Relaxed structures: amorphous As41Ge29Te30

A learned potential made each cell by melting and quenching, and DFT then relaxed it at 0 K.

A cell of the glass, with its volume free (As40Ge28Te29), relaxed in r2SCAN+rVV10:
97
Lattice="14.1127 0 0 0 14.1127 0 0 0 14.1127" pbc="T T T"
Te 6.645 2.919 0.321
As 13.475 7.117 0.278
Ge 11.546 9.724 0.337
As 4.088 2.29 0.423
As 1.939 9.773 0.502
As 11.264 1.257 0.702
As 4.38 9.946 0.667
Te 10.845 3.867 0.757
As 7.964 11.74 0.774
Ge 13.339 4.691 0.932
Ge 1.582 7.442 1.231
Ge 8.785 6.692 1.424
Te 6.035 13.375 1.435
Te 13.74 1.032 1.523
As 2.934 4.188 1.599
Ge 5.246 7.928 1.818
Te 11.865 11.954 1.87
Te 10.734 8.35 2.458
As 7.518 8.667 2.453
Ge 4.567 11.533 2.482
Ge 6.402 3.833 2.719
Ge 9.387 12.389 2.68
Ge 3.262 1.651 2.761
Te 2.401 12.91 2.873
As 4.539 5.413 2.967
Te 9.037 0.827 3.275
As 13.473 5.397 3.346
As 1.475 6.725 3.605
Te 8.481 5.141 3.795
As 5.343 2.13 4.167
As 0.052 3.328 4.518
Te 0.083 8.78 4.549
As 3.894 8.795 4.452
As 5.616 10.569 4.482
Ge 7.509 7.581 4.66
As 8.891 11.568 4.92
Te 11.607 2.943 4.979
As 3.934 4.024 5.029
Ge 10.942 10.169 4.979
Ge 9.673 13.799 5.537
Ge 2.229 12.598 5.558
Ge 2.118 10.07 5.666
As 12.027 0.47 5.96
Ge 5.391 7.612 6.076
Te 4.809 12.465 6.118
Te 9.567 8.082 6.226
As 5.508 5.17 6.58
Te 12.702 11.552 6.601
Te 7.865 2.607 6.682
Ge 0.321 4.448 6.735
As 1.299 0.937 7.173
As 7.988 0.096 7.305
Te 12.229 5.834 7.274
Te 1.776 6.56 7.285
Te 3.861 1.526 7.438
Ge 4.69 8.97 8.137
As 2.283 9.609 8.148
Ge 3.804 5.348 8.334
As 11.949 0.991 8.356
Ge 10.727 3.791 8.356
Ge 7.691 7.796 8.423
As 0.7 2.952 8.713
As 8.65 5.309 8.687
As 7.027 3.489 8.998
Te 6.612 10.661 8.95
As 12.664 12.745 8.987
Ge 0.944 13.417 9.039
Ge 9.644 0.388 9.067
As 3.082 3.187 9.378
As 2.733 11.726 9.431
Te 13.51 9.676 9.482
Ge 13.449 5.739 9.691
Te 4.921 7.08 9.999
As 9.569 8.144 10.21
As 9.598 12.348 10.194
Te 8.556 2.127 10.709
As 12.591 7.757 10.912
As 9.101 5.865 11.02
Te 11.449 4.495 11.06
Ge 1.211 10.657 11.114
Te 5.656 0.603 11.176
Ge 1.105 0.085 11.412
Ge 7.464 12.786 11.506
As 6.364 10.524 11.556
Te 1.847 5.062 11.83
As 13.72 2.051 11.895
Ge 0.475 7.302 12.24
As 11.478 1.031 12.343
As 2.372 8.876 12.338
Te 8.584 9.27 12.394
As 10.83 12.668 12.378
Te 3.42 13.562 12.521
Te 0.16 12.242 12.893
As 8.751 13.583 13.448
Te 5.53 6.678 13.623
Ge 3.073 5.932 13.991
As 0.652 2.819 14.066

A cell of the glass, with its volume free (As42Ge30Te31), relaxed in r2SCAN+rVV10:
103
Lattice="14.4267 0 0 0 14.4267 0 0 0 14.4267" pbc="T T T"
As 6.142 10.002 0.018
As 2.162 3.989 0.312
Te 0.94 8.805 0.341
Ge 4.557 4.42 0.721
Ge 13.11 7.605 0.675
As 4.101 0.898 0.824
As 0.316 12.275 0.959
Te 9.443 1.926 1.149
Te 8.568 12.488 1.092
Ge 11.149 14.159 1.194
Te 11.236 9.337 1.397
Ge 5.866 12.127 1.478
As 13.482 3.565 1.635
Te 4.308 6.941 1.58
Te 2.674 11.373 1.798
As 0.607 0.119 1.989
Ge 7.089 0.846 2.11
Ge 6.157 3.258 2.271
As 13.44 5.908 2.453
Ge 2.932 13.907 2.459
As 1.394 3.486 2.619
Te 7.903 5.203 2.609
As 1.297 5.95 3.338
As 6.963 9.178 3.441
Ge 6.161 6.848 3.546
As 11.606 0.502 3.659
Te 12.892 11.254 3.737
Ge 12.525 2.766 3.781
As 11.549 6.411 4.004
As 4.667 9.871 4.011
Ge 13.772 13.804 3.984
Te 4.398 3.071 4.212
Te 0.092 9.048 4.267
Ge 5.766 12.185 4.361
As 10.675 4.17 4.625
Te 7.86 0.475 4.653
As 3.922 13.861 4.689
As 2.044 12.407 5.278
As 4.572 6.273 5.431
Ge 0.322 5.265 5.528
As 0.942 0.163 5.741
Ge 8.035 9.404 5.67
Ge 6.204 2.087 5.835
As 13.891 2.982 5.854
As 9.585 11.303 6.007
As 12.788 6.627 6.12
Te 9.107 7.055 6.247
Ge 4.585 8.636 6.155
As 11.47 9.685 6.316
As 7.796 3.779 6.476
As 11.921 4.266 6.805
As 13.393 11.149 7.031
Ge 6.093 5.424 7.21
Te 5.668 12.157 7.208
As 12.239 13.314 7.166
Ge 3.058 11.748 7.394
As 6.466 9.268 7.598
Te 1.68 5.786 7.686
Te 2.588 9.196 7.733
Te 4.974 0.949 7.895
As 2.801 3.342 7.87
Ge 14.365 14.247 7.99
As 7.48 7.083 8.309
As 9.075 11.11 8.469
As 10.698 9.207 8.709
Ge 8.056 2.939 8.852
As 4.764 4.251 9.035
Ge 10.636 12.959 8.998
Ge 12.75 10.46 9.33
Te 1.779 12.901 9.336
Te 10.131 1.137 9.394
Te 13.774 1.89 9.527
Ge 5.967 2.176 10.059
Ge 1.75 2.727 10.083
Ge 5.415 9.24 10.142
Te 9.187 4.864 10.189
Te 0.038 8.914 10.585
As 5.142 11.683 10.805
Te 12.3 12.472 10.966
Te 7.531 12.84 11.03
Ge 3.925 5.607 11.093
Te 7.709 8.455 11.318
Ge 11.463 3.997 11.368
Te 1.408 4.931 11.412
Te 3.248 1.254 11.681
Ge 10.51 1.815 12.064
Te 3.679 8.111 12.126
As 11.022 8.607 12.244
Te 5.747 4.571 12.772
Ge 14.268 10.219 12.836
Te 1.013 12.559 12.84
As 12.569 6.745 12.887
As 4.434 11.039 13.035
As 8.293 1.782 13.216
As 8.288 10.316 13.234
Te 12.459 0.713 13.353
As 11.848 10.671 13.391
Ge 7.463 13.862 13.459
Ge 5.937 7.444 13.588
Te 10.815 5.043 13.788
As 5.033 13.527 13.844
As 2.02 1.573 14.005
As 9.414 8.26 14.116

A cell of the glass, with its volume free (As40Ge28Te29), relaxed in r2SCAN+rVV10:
97
Lattice="13.9691 0 0 0 13.9691 0 0 0 13.9691" pbc="T T T"
As 13.883 7.569 0.035
Te 4.538 7.772 0.125
Ge 8.65 11.366 0.226
As 5.652 3.576 0.395
Ge 10.597 8.03 0.452
Ge 3.294 3.032 0.674
As 2.104 5.15 0.997
Ge 12.738 0.824 1.135
Ge 8.712 2.25 1.132
Ge 12.076 6.037 1.058
Ge 0.326 11.433 1.239
As 2.344 13.427 1.257
As 8.276 7.739 1.387
As 0.076 3.936 1.731
Te 12.723 9.208 1.732
As 5.588 5.657 1.812
As 6.501 1.982 2.139
Te 9.33 4.592 2.115
Te 7.161 10.062 2.141
Ge 10.499 0.937 2.215
As 3.845 11.654 2.308
Te 10.283 12.218 2.347
As 3.279 1.409 2.53
As 2.114 9.907 2.778
As 3.432 5.552 3.05
Ge 1.116 2.289 3.319
As 13.668 0.274 3.412
As 7.111 3.998 3.618
As 3.769 8.041 3.699
Te 10.305 8.372 4.31
Te 6.632 13.26 4.306
Ge 8.748 11 4.369
Te 11.549 1.461 4.569
As 13.473 5.034 4.587
Te 6.563 6.897 4.882
As 0.378 7.338 4.871
Ge 1.494 10.887 4.981
Te 4.71 2.781 5.292
Te 12.913 11.346 5.298
Te 2.512 13.311 5.332
As 1.342 3.623 5.432
As 8.613 3.038 5.464
As 2.665 7.244 5.753
Ge 6.849 1.415 5.891
Ge 8.949 6.675 6.112
Ge 11.818 9.183 6.303
Ge 4.876 12.722 6.292
Te 5.027 10.138 6.376
As 11.934 5.479 6.618
Ge 5.25 5.123 6.666
Ge 2.526 9.509 6.734
As 13.916 2.117 6.792
As 9.889 12.349 7.12
As 13.345 7.432 7.165
Te 8.292 9.043 7.431
Te 7.614 4.192 7.645
Ge 6.38 0.079 7.927
As 0.505 12.982 8.123
Ge 12.807 3.785 8.219
As 10.555 10.13 8.197
As 7.795 12.094 8.477
Te 5.347 7.475 8.667
Te 1.513 1.355 8.771
Te 10.643 2.425 9.047
As 1.588 9.758 9.036
Ge 10.813 13.729 9.041
Te 10.615 6.555 9.147
As 1.854 5.785 9.22
As 2.487 12.061 9.276
Te 3.711 3.838 9.391
Ge 7.882 7.631 9.795
As 12.753 12.391 9.816
Te 5.563 1.007 10.222
Ge 3.56 8.764 10.165
As 0.078 4.427 10.303
As 9.065 12.635 10.506
Ge 4.846 5.796 10.69
Te 5.177 10.738 10.932
Ge 12.356 6.124 10.991
As 2.725 6.813 11.465
As 7.469 9.612 11.478
As 13.608 13.922 11.499
Ge 1.788 12.65 11.626
Ge 7.582 0.199 11.722
As 13.162 8.326 11.742
Te 7.153 5.483 11.942
Te 10.759 9.303 12.13
Te 9.275 2.036 12.522
As 2.137 2.152 12.677
Te 11.002 4.924 12.85
As 3.36 0.037 12.992
Te 1.681 10.413 13.022
Ge 6.995 7.837 13.192
Te 12.366 12.716 13.51
As 13.767 2.558 13.648
Te 6.592 13.125 13.917
Ge 4.398 10.627 13.963

A cell of the glass, with its volume free (As42Ge30Te31), relaxed in r2SCAN+rVV10:
103
Lattice="14.3371 0 0 0 14.3371 0 0 0 14.3371" pbc="T T T"
Te 12.864 13.923 0.264
As 7.483 1.968 0.403
Ge 0.402 9.176 0.403
As 6.936 9.101 0.498
As 9.823 1.194 0.676
As 0.829 4.046 0.665
As 4.616 5.876 0.956
Ge 4.654 8.342 1.012
Ge 12.634 7.356 1.13
Ge 8.945 13.259 1.114
As 7.07 5.219 1.344
Te 10.449 11.139 1.407
As 13.081 3.017 1.598
As 2.764 0.974 2.06
Te 11.368 5.058 2.136
Te 0.84 7.041 2.17
As 2.603 3.403 2.276
Te 7.971 7.493 2.299
Te 0.149 11.002 2.406
Ge 2.858 11.373 2.637
Te 6.507 1.436 2.73
As 0.47 0.337 2.997
Te 6.235 11.44 3.243
Ge 7.814 13.567 3.266
Te 4.116 8.92 3.496
As 14.133 2.596 3.791
As 4.116 6.217 3.833
Te 11.53 8.757 3.868
Ge 14.275 8.893 4.185
Ge 11.24 6.273 4.567
As 7.269 4.964 4.735
Te 11.977 13.249 4.684
Ge 1.827 5.801 4.78
Te 9.919 2.537 4.96
Ge 12.307 1.539 5.133
Te 3.451 1.899 5.206
Ge 1.566 14.307 5.189
Te 2.762 12.017 5.269
Ge 9.09 13.864 5.505
As 5.679 6.675 5.687
Te 8.924 11.099 5.867
Ge 9.2 5.815 6.029
Ge 6.275 11.644 5.964
Te 13.282 5.584 6.127
As 6.51 3.198 6.295
Te 6.333 14.219 6.304
Te 2.386 7.917 6.529
As 13.783 10.358 6.685
Te 2.431 3.916 6.809
Ge 4.917 4.833 7.142
As 11.507 9.223 7.07
As 12.844 12.634 7.128
As 10.186 3.934 7.321
Te 8.387 7.806 7.346
As 0.494 14.099 7.404
Te 13.31 1.859 7.54
Ge 12.512 7.166 8.055
As 5.356 10.607 8.21
Ge 7.997 3.194 8.259
Ge 9.024 11.618 8.533
Te 10.084 14.052 8.576
As 3.304 12.006 8.716
Ge 7.588 0.692 8.852
As 1.924 6.859 8.859
Te 4.411 1.306 8.982
Ge 0.124 10.068 9.06
As 10.92 10.095 9.314
As 4.939 5.369 9.501
Te 10.848 5.794 9.602
As 7.358 5.093 9.755
As 14.155 7.757 9.768
Te 6.585 12.28 9.807
As 3.444 8.349 10.147
As 12.769 11.44 10.281
As 2.181 10.501 10.357
As 4.198 13.487 10.534
Ge 3.956 3.355 10.551
Ge 10.215 8.142 10.675
Te 7.697 8.737 10.837
Te 1.409 3.683 11.04
Te 0.832 13.407 11.238
As 7.958 1.561 11.43
Te 11.873 2.265 11.375
Ge 7.244 3.917 11.95
As 9.804 12.82 11.951
As 2.607 7.315 12.245
Ge 13.733 0.866 12.524
As 13.014 10.263 12.487
Ge 10.027 0.879 12.551
As 4.928 3.664 12.778
As 4.767 6.183 12.83
As 11.351 8.431 12.864
Te 12.918 6.349 12.952
Ge 7.025 7.408 12.964
Te 4.11 11.388 13.037
As 6.538 0.35 13.053
Ge 1.196 2.303 13.302
As 7.798 12.567 13.38
Ge 11.534 11.941 13.525
As 8.392 5.479 13.567
Ge 1.799 12.784 13.77
Ge 2.86 9.222 13.887
As 2.959 0.746 13.974

A cell of the glass, with its volume free (As40Ge28Te29), relaxed in r2SCAN+rVV10:
97
Lattice="13.9512 0 0 0 13.9512 0 0 0 13.9512" pbc="T T T"
As 7.29 8.861 0.043
Te 1.517 5.917 0.126
As 10.498 10.228 0.399
Ge 3.48 0.025 0.585
As 4.692 11.555 0.754
Te 13.873 12.454 0.835
As 12.453 2.392 0.863
As 9.046 12.215 0.876
Ge 5.816 3.202 1.192
Te 8.171 5.848 1.337
As 3.346 3.579 1.636
Ge 10.706 5.846 1.929
Te 4.499 7.291 1.918
Te 12.361 7.955 1.877
Te 10.146 1.415 1.968
As 2.449 1.414 2.383
Ge 7.756 9.039 2.533
Ge 4.372 9.873 2.567
Te 13.461 3.991 2.779
Ge 11.433 13.015 2.778
As 6.726 6.909 3.306
Te 6.237 1.475 3.373
As 2.071 10.092 3.381
Ge 10.043 9.332 3.623
As 6.347 10.777 3.665
As 11.27 4.637 4.015
As 2.215 12.472 4.001
As 3.686 4.083 4.064
Te 12.918 0.679 4.213
As 3.818 1.608 4.478
Te 9.561 11.859 4.519
As 7.591 3.454 4.553
As 0.761 6.499 5.078
As 12.213 6.674 5.068
As 1.463 4.059 5.344
Te 12.899 10.375 5.307
Ge 0.252 12.787 5.539
As 9.341 2.042 5.629
Ge 2.908 9.815 5.687
Ge 6.564 9.481 5.781
Te 8.917 8.235 5.882
As 3.872 12.102 5.89
Te 4.569 7.829 6.192
As 7.785 0.307 6.476
As 6.611 3.876 6.806
Ge 10.808 11.016 6.937
Ge 0.816 9.429 6.982
Te 1.131 0.808 7.444
As 5.853 1.61 7.433
Te 12.472 3.656 7.437
As 9.055 3.756 7.388
Te 3.068 4.524 7.436
As 0.672 7.025 7.533
Ge 12.196 6.287 7.561
Te 11.405 13.589 7.611
Te 6.476 11.278 7.736
Ge 2.707 12.788 8.039
As 8.976 13.712 8.563
Te 7.003 6.675 8.844
Ge 10.265 7.45 8.917
Te 1.1 10.982 9.035
Ge 1.886 2.86 9.063
Te 11.686 9.599 9.205
As 4.786 9.876 9.165
Ge 8.976 2.11 9.272
As 13.475 3.147 9.83
Te 6.469 2.028 9.954
Ge 4.916 5.332 10.038
As 3.713 13.727 10.129
As 13.643 5.504 10.375
Te 3.088 7.399 10.424
As 6.463 8.625 10.523
As 8.352 10.237 10.512
As 10.658 2.687 11.011
Ge 4.688 11.578 10.975
Te 11.627 12.604 10.954
As 1.367 13.757 11.057
As 3.186 3.301 11.185
As 9.836 6.755 11.377
As 7.051 12.156 11.522
Ge 1.85 5.392 11.571
Te 0.001 9.423 12.023
Ge 12.019 5.916 12.178
As 11.375 0.774 12.469
Ge 9.31 9 12.501
Te 5.852 5.395 12.567
Te 1.353 1.953 12.678
Te 8.979 3.591 12.828
Ge 5.063 7.91 12.809
As 3.382 10.543 12.861
Ge 12.33 11.215 13.076
Ge 1.97 12.578 13.131
Te 5.56 1.12 13.469
Ge 13.4 7.374 13.533
As 9.145 0.471 13.609
Ge 7.008 11.284 13.784
Ge 11.245 4.375 13.934

A cell of the glass, with its volume free (As42Ge30Te31), relaxed in r2SCAN+rVV10:
103
Lattice="14.3507 0 0 0 14.3507 0 0 0 14.3507" pbc="T T T"
As 13.878 4.264 0.155
Ge 2.35 11.117 0.343
Ge 4.459 1.029 0.381
Te 2.599 5.279 0.491
Ge 4.566 8.363 0.463
As 8.615 11.375 0.671
Ge 5.181 4.887 0.871
As 13.649 1.851 0.978
Te 9.909 3.932 1.189
As 6.521 6.903 1.174
Ge 9.94 9.43 1.518
As 12.2 10.357 1.57
Te 0.993 13.07 1.674
As 9.907 13.298 1.866
As 6.986 1.764 2.111
Ge 2.875 0.418 2.203
Ge 5.101 11.905 2.227
Te 3.517 9.867 2.599
As 7.265 10.956 2.727
Te 13.314 8.37 2.885
As 5.542 3.576 2.956
Te 1.878 2.753 3.053
As 11.816 12.258 3.118
As 9.056 2.653 3.278
As 8.384 12.857 3.78
As 7.653 4.632 3.904
Ge 9.385 9.101 3.953
Ge 6.701 0.379 4.122
Te 13.526 4.038 4.053
Te 4.291 13.539 4.193
Ge 11.459 8.043 4.749
Ge 10.164 11.321 4.732
Te 1.615 7.152 4.931
Te 11.775 0.244 5.222
Te 10.892 5.549 5.177
Te 0.035 11.423 5.204
As 3.167 2.656 5.324
Ge 4.358 7.837 5.318
Te 7.6 8.36 5.774
Te 1.263 0.899 5.966
As 7.655 1.421 6.128
As 6.701 3.749 6.051
Ge 2.387 4.971 6.337
Ge 13.892 3.093 6.409
Ge 1.091 9.411 6.716
Ge 12.639 12.599 6.749
Ge 9.184 6.573 6.892
As 12.043 8.988 6.995
Te 3.741 10.026 7.003
As 10.711 11.092 7.167
As 7.454 12.603 7.236
Te 11.659 2.098 7.282
Te 4.486 6.089 7.446
As 8.565 4.292 7.581
As 13.71 6.415 7.636
As 6.159 0.346 7.804
As 2.824 13.976 7.783
As 0.743 4.415 8.114
As 10.509 7.814 8.591
As 1.264 12.229 8.605
As 9.354 13.551 8.606
As 13.77 13.848 8.551
Ge 0.88 7.937 8.962
Ge 3.426 8.442 9.243
Te 6.429 11.101 9.162
As 11.949 5.906 9.264
Te 4.163 2.908 9.393
As 2.187 1.21 9.536
As 7.807 1.012 9.554
As 7.136 4.411 9.558
As 6.844 6.84 9.871
Ge 11.612 10.792 9.858
Ge 8.412 12.204 10.477
Ge 12.618 12.988 10.556
Te 13.817 9.394 10.73
As 11.179 0.624 10.96
Ge 1.761 12.404 11.049
Te 1.043 6.062 11.119
Te 13.369 2.173 11.155
As 3.399 14.245 11.215
Te 9.141 4.402 11.285
Te 3.223 10.258 11.373
Ge 12.884 6.91 11.468
As 8.868 7.025 11.47
As 6.976 13.938 11.454
As 5.211 6.29 11.679
Te 9.899 10.65 11.926
Ge 3.143 3.751 12.023
As 14.125 12.729 12.51
As 12.193 3.987 12.727
Te 5.82 3.826 12.804
As 2.597 1.367 12.989
Ge 6.992 7.276 13.132
Ge 2.666 7.52 13.113
Ge 0.171 0.744 13.249
As 10.752 0.046 13.341
Te 6.406 9.803 13.347
Te 8.242 0.725 13.412
Te 4.835 12.817 14.116
Ge 13.042 6.874 14.182
Te 10.412 7.462 14.232
Ge 11.455 2.234 14.305
Te 0.627 8.921 14.283
